Relaxed structures from a DFT study of CNH adsorbed on Si-terminated tetragonal WSi2(112)

They can include metastable forms and reference structures, such as a clean host or a free molecule. Learned potentials proposed many of the starting structures, and made any amorphous part.

A slab (CHNSi60W24), relaxed in rev-vdW-DF2 with the first 48 atoms held:
87
Lattice="12.8777 0 0 -3.2607 9.6582 0 0 0 25" pbc="T T F"
Si 3.079 3.092 6
Si 9.518 3.092 6
Si -0.154 6.311 6
Si 6.285 6.311 6
Si 3.051 9.531 6
Si 9.49 9.531 6
Si 5.51 2.3 6.67
Si 11.949 2.3 6.67
Si 2.276 5.519 6.67
Si 8.715 5.519 6.67
Si -0.957 8.739 6.67
Si 5.482 8.739 6.67
W 1.479 1.485 7.322
W 7.918 1.485 7.322
W 4.685 4.705 7.322
W 11.124 4.705 7.322
W 1.451 7.924 7.322
W 7.89 7.924 7.322
Si 3.887 0.671 7.973
Si 10.326 0.671 7.973
Si 0.654 3.89 7.973
Si 7.093 3.89 7.973
Si 3.86 7.109 7.973
Si 10.299 7.109 7.973
Si 3.085 3.098 8.643
Si 9.524 3.098 8.643
Si -0.148 6.317 8.643
Si 6.29 6.317 8.643
Si 3.057 9.537 8.643
Si 9.496 9.537 8.643
W 5.493 2.283 9.294
W 11.932 2.283 9.294
W 2.26 5.503 9.294
W 8.699 5.503 9.294
W -0.973 8.722 9.294
W 5.465 8.722 9.294
Si 1.462 1.468 9.946
Si 7.901 1.468 9.946
Si 4.668 4.688 9.946
Si 11.107 4.688 9.946
Si 1.435 7.907 9.946
Si 7.874 7.907 9.946
Si 3.893 0.676 10.616
Si 10.332 0.676 10.616
Si 0.66 3.896 10.616
Si 7.099 3.896 10.616
Si 3.866 7.115 10.616
Si 10.304 7.115 10.616
W 3.078 3.081 11.3
W 9.517 3.084 11.268
W -0.16 6.313 11.267
W 6.28 6.308 11.281
W 3.053 9.532 11.292
W 9.49 9.531 11.273
Si 5.494 2.318 11.902
Si 11.946 2.291 11.881
Si 2.279 5.516 11.893
Si 8.71 5.518 11.876
Si -0.975 8.73 11.874
Si 5.483 8.726 11.883
Si 7.947 1.452 12.649
Si 1.451 1.479 12.741
Si 11.079 4.677 12.749
Si 1.425 7.924 12.712
Si 4.683 4.682 12.79
Si 7.873 7.895 12.765
W 3.945 0.707 13.242
W 10.363 0.704 13.185
W 0.649 3.934 13.171
W 7.136 3.901 13.183
W 3.887 7.15 13.178
W 10.327 7.131 13.175
Si 9.487 3.063 13.887
Si 2.943 3.307 13.925
Si -0.186 6.311 13.869
Si 6.282 6.27 13.898
Si 3.061 9.464 13.912
Si 9.487 9.538 13.881
Si 11.897 2.457 14.405
Si 8.803 5.53 14.385
Si 2.155 5.773 14.436
Si 5.634 8.686 14.393
Si -0.964 8.792 14.376
Si 6.041 2.078 14.531
C 3.924 2.036 14.854
N 4.829 2.179 15.881
H 4.749 3.019 16.466

A slab (CHNSi60W24), relaxed in rev-vdW-DF2 with the first 48 atoms held:
87
Lattice="12.8777 0 0 -3.2607 9.6582 0 0 0 25" pbc="T T F"
Si 3.079 3.092 6
Si 9.518 3.092 6
Si -0.154 6.311 6
Si 6.285 6.311 6
Si 3.051 9.531 6
Si 9.49 9.531 6
Si 5.51 2.3 6.67
Si 11.949 2.3 6.67
Si 2.276 5.519 6.67
Si 8.715 5.519 6.67
Si -0.957 8.739 6.67
Si 5.482 8.739 6.67
W 1.479 1.485 7.322
W 7.918 1.485 7.322
W 4.685 4.705 7.322
W 11.124 4.705 7.322
W 1.451 7.924 7.322
W 7.89 7.924 7.322
Si 3.887 0.671 7.973
Si 10.326 0.671 7.973
Si 0.654 3.89 7.973
Si 7.093 3.89 7.973
Si 3.86 7.109 7.973
Si 10.299 7.109 7.973
Si 3.085 3.098 8.643
Si 9.524 3.098 8.643
Si -0.148 6.317 8.643
Si 6.29 6.317 8.643
Si 3.057 9.537 8.643
Si 9.496 9.537 8.643
W 5.493 2.283 9.294
W 11.932 2.283 9.294
W 2.26 5.503 9.294
W 8.699 5.503 9.294
W -0.973 8.722 9.294
W 5.465 8.722 9.294
Si 1.462 1.468 9.946
Si 7.901 1.468 9.946
Si 4.668 4.688 9.946
Si 11.107 4.688 9.946
Si 1.435 7.907 9.946
Si 7.874 7.907 9.946
Si 3.893 0.676 10.616
Si 10.332 0.676 10.616
Si 0.66 3.896 10.616
Si 7.099 3.896 10.616
Si 3.866 7.115 10.616
Si 10.304 7.115 10.616
W 3.084 3.081 11.314
W 9.516 3.083 11.269
W -0.161 6.312 11.268
W 6.275 6.309 11.281
W 3.049 9.532 11.291
W 9.488 9.532 11.271
Si 5.504 2.309 11.896
Si 11.947 2.293 11.881
Si 2.276 5.519 11.889
Si 8.71 5.521 11.872
Si -0.988 8.728 11.889
Si 5.481 8.729 11.883
Si 7.937 1.457 12.661
Si 11.081 4.674 12.747
Si 1.421 7.929 12.716
Si 1.436 1.475 12.756
Si 4.698 4.703 12.771
Si 7.869 7.897 12.765
W 3.922 0.706 13.236
W 10.359 0.704 13.183
W 0.658 3.94 13.179
W 7.139 3.911 13.182
W 10.322 7.127 13.172
W 3.88 7.156 13.186
Si 9.485 3.064 13.887
Si 2.989 3.272 13.903
Si -0.195 6.308 13.871
Si 6.284 6.284 13.9
Si 3.054 9.511 13.915
Si 9.489 9.529 13.881
Si 11.89 2.468 14.404
Si 8.797 5.536 14.378
Si 2.152 5.771 14.421
Si -0.917 8.736 14.41
Si 5.609 8.712 14.392
Si 6.012 2.163 14.597
C 3.961 2.001 14.848
N 4.793 2.219 15.964
H 4.847 1.399 16.584

A slab (CHNSi60W24), relaxed in rev-vdW-DF2 with the first 48 atoms held:
87
Lattice="12.8777 0 0 -3.2607 9.6582 0 0 0 25" pbc="T T F"
Si 3.079 3.092 6
Si 9.518 3.092 6
Si -0.154 6.311 6
Si 6.285 6.311 6
Si 3.051 9.531 6
Si 9.49 9.531 6
Si 5.51 2.3 6.67
Si 11.949 2.3 6.67
Si 2.276 5.519 6.67
Si 8.715 5.519 6.67
Si -0.957 8.739 6.67
Si 5.482 8.739 6.67
W 1.479 1.485 7.322
W 7.918 1.485 7.322
W 4.685 4.705 7.322
W 11.124 4.705 7.322
W 1.451 7.924 7.322
W 7.89 7.924 7.322
Si 3.887 0.671 7.973
Si 10.326 0.671 7.973
Si 0.654 3.89 7.973
Si 7.093 3.89 7.973
Si 3.86 7.109 7.973
Si 10.299 7.109 7.973
Si 3.085 3.098 8.643
Si 9.524 3.098 8.643
Si -0.148 6.317 8.643
Si 6.29 6.317 8.643
Si 3.057 9.537 8.643
Si 9.496 9.537 8.643
W 5.493 2.283 9.294
W 11.932 2.283 9.294
W 2.26 5.503 9.294
W 8.699 5.503 9.294
W -0.973 8.722 9.294
W 5.465 8.722 9.294
Si 1.462 1.468 9.946
Si 7.901 1.468 9.946
Si 4.668 4.688 9.946
Si 11.107 4.688 9.946
Si 1.435 7.907 9.946
Si 7.874 7.907 9.946
Si 3.893 0.676 10.616
Si 10.332 0.676 10.616
Si 0.66 3.896 10.616
Si 7.099 3.896 10.616
Si 3.866 7.115 10.616
Si 10.304 7.115 10.616
W 3.069 3.08 11.287
W 9.506 3.099 11.284
W -0.16 6.307 11.283
W 6.285 6.314 11.279
W 3.058 9.53 11.28
W 9.5 9.529 11.315
Si 5.493 2.324 11.912
Si 11.939 2.292 11.892
Si 2.281 5.518 11.891
Si 8.71 5.516 11.887
Si -0.922 8.698 11.86
Si 5.471 8.74 11.877
Si 1.446 1.53 12.676
Si 7.916 1.476 12.668
Si 11.08 4.709 12.744
Si 7.847 7.885 12.702
Si 1.431 7.897 12.774
Si 4.627 4.658 12.854
W 3.999 0.659 13.13
W 10.334 0.721 13.191
W 0.661 3.929 13.171
W 7.095 3.919 13.208
W 3.893 7.155 13.173
W 10.333 7.152 13.213
Si 9.424 3.09 13.908
Si -0.185 6.326 13.915
Si 6.251 6.297 13.899
Si 3.086 9.523 13.885
Si 9.296 9.491 13.93
Si 2.946 3.252 14.001
Si -1.283 9.368 14.295
Si 11.772 2.634 14.39
Si 2.199 5.719 14.42
Si 8.688 5.668 14.38
Si 5.58 8.729 14.392
Si 5.729 2.154 14.538
C 3.841 1.917 14.944
N 3.344 0.606 15.277
H 3.963 0.061 15.888

A slab (CHNSi60W24), relaxed in rev-vdW-DF2 with the first 48 atoms held:
87
Lattice="12.8777 0 0 -3.2607 9.6582 0 0 0 25" pbc="T T F"
Si 3.079 3.092 6
Si 9.518 3.092 6
Si -0.154 6.311 6
Si 6.285 6.311 6
Si 3.051 9.531 6
Si 9.49 9.531 6
Si 5.51 2.3 6.67
Si 11.949 2.3 6.67
Si 2.276 5.519 6.67
Si 8.715 5.519 6.67
Si -0.957 8.739 6.67
Si 5.482 8.739 6.67
W 1.479 1.485 7.322
W 7.918 1.485 7.322
W 4.685 4.705 7.322
W 11.124 4.705 7.322
W 1.451 7.924 7.322
W 7.89 7.924 7.322
Si 3.887 0.671 7.973
Si 10.326 0.671 7.973
Si 0.654 3.89 7.973
Si 7.093 3.89 7.973
Si 3.86 7.109 7.973
Si 10.299 7.109 7.973
Si 3.085 3.098 8.643
Si 9.524 3.098 8.643
Si -0.148 6.317 8.643
Si 6.29 6.317 8.643
Si 3.057 9.537 8.643
Si 9.496 9.537 8.643
W 5.493 2.283 9.294
W 11.932 2.283 9.294
W 2.26 5.503 9.294
W 8.699 5.503 9.294
W -0.973 8.722 9.294
W 5.465 8.722 9.294
Si 1.462 1.468 9.946
Si 7.901 1.468 9.946
Si 4.668 4.688 9.946
Si 11.107 4.688 9.946
Si 1.435 7.907 9.946
Si 7.874 7.907 9.946
Si 3.893 0.676 10.616
Si 10.332 0.676 10.616
Si 0.66 3.896 10.616
Si 7.099 3.896 10.616
Si 3.866 7.115 10.616
Si 10.304 7.115 10.616
W 3.071 3.09 11.275
W 9.523 3.087 11.279
W -0.158 6.309 11.284
W 6.281 6.31 11.272
W 3.047 9.528 11.271
W 9.484 9.532 11.275
Si 5.508 2.297 11.879
Si 11.957 2.3 11.913
Si 2.272 5.503 11.894
Si 8.72 5.512 11.878
Si -0.962 8.737 11.881
Si 5.479 8.731 11.874
Si 7.875 1.47 12.75
Si 1.417 7.925 12.744
Si 1.438 1.476 12.773
Si 4.648 4.701 12.762
Si 11.095 4.681 12.763
Si 7.854 7.908 12.753
W 3.922 0.702 13.178
W 10.353 0.685 13.168
W 0.699 3.924 13.238
W 7.125 3.926 13.179
W 10.336 7.139 13.184
W 3.904 7.153 13.174
Si 3.043 3.102 13.883
Si 9.426 3.108 13.884
Si -0.211 6.317 13.904
Si 6.229 6.321 13.889
Si 3.002 9.546 13.89
Si 9.439 9.536 13.892
Si 5.404 2.538 14.386
Si 11.662 2.492 14.448
Si 8.588 5.786 14.379
Si 2.157 5.871 14.396
Si -1.075 8.998 14.385
Si 5.378 8.979 14.372
C 0.154 3.405 15.329
N 0.491 3.549 16.534
H 1.328 4.144 16.673
